Al3NTe3 (P-62m)

Al3NTe3 was modelled from Al3NSe3 (P-62m; itself a randomly generated crystal) by replacing Se by Te.

How was it computed?
The geometry is from PBE+D3(BJ) (GPAW, 850 eV cutoff) under symmetry constraints. Single-point runs followed with the hybrid HSEsol (VASP). Values from the machine-learned potential PET-OMat-S+D3(BJ) follow a separate relaxation.

Computing times, on virtual CPUs of a shared server
Method | k-points | One run
PBE+D3(BJ) (GPAW) | 5×5×10 | 3 min on 2 CPUs
SCAN (VASP) | 5×5×10 | not given
HSEsol (VASP) | 3×3×5 | not given
PET-OMat-S+D3(BJ) | n/a | under 1 s on 1 CPU
One run is the wall time to compute the 7-atom cell from scratch, at fixed geometry with those k-points, plus any analysis of its bands, orbitals and charges, which differs between methods.

A machine-learned potential finds that this structure, once disturbed, distorts and gains at least 252 meV per atom. The HSEsol k-mesh misses a band edge, which was reached by a step of 0.50 eV along the PBE+D3(BJ) bands. Spin-orbit coupling is left out of the properties listed below, though the crystal holds Te.

Where are the atoms?
The crystal is hexagonal (P-62m). Its primitive cell in POSCAR format:
Al3NTe3
1.0
8.2846 0 0
-4.1423 7.1746 0
0 0 4.0116
N Al Te
1 3 3
Direct
0 0 0.5
0.7824 0.7824 0.5
0.2176 0 0.5
0 0.2176 0.5
0.4052 0 0
0 0.4052 0
0.5948 0.5948 0

Al has 1 N at 1.80 and 2 Te at 2.54 Å.

What does the calculation predict?
Property | Method and value
Band gap (eV) | PBE+D3(BJ) gives 1.14, HSEsol gives 1.81
Formation energy (eV/atom) | PBE+D3(BJ) gives −0.179, PET-OMat-S+D3(BJ) gives −0.242
Volume per atom (Å³) | PBE+D3(BJ) gives 34.06, PET-OMat-S+D3(BJ) gives 33.52
Harmonic-mean electron mass (m_e) | PBE+D3(BJ) gives 0.559
Harmonic-mean hole mass (m_e) | PBE+D3(BJ) gives 1.18

In PBE+D3(BJ) the gap is indirect; the valence edge is mainly Te p.

What is known of its stability?
At 0 K, PET-OMat-S+D3(BJ) finds it unstable against strain.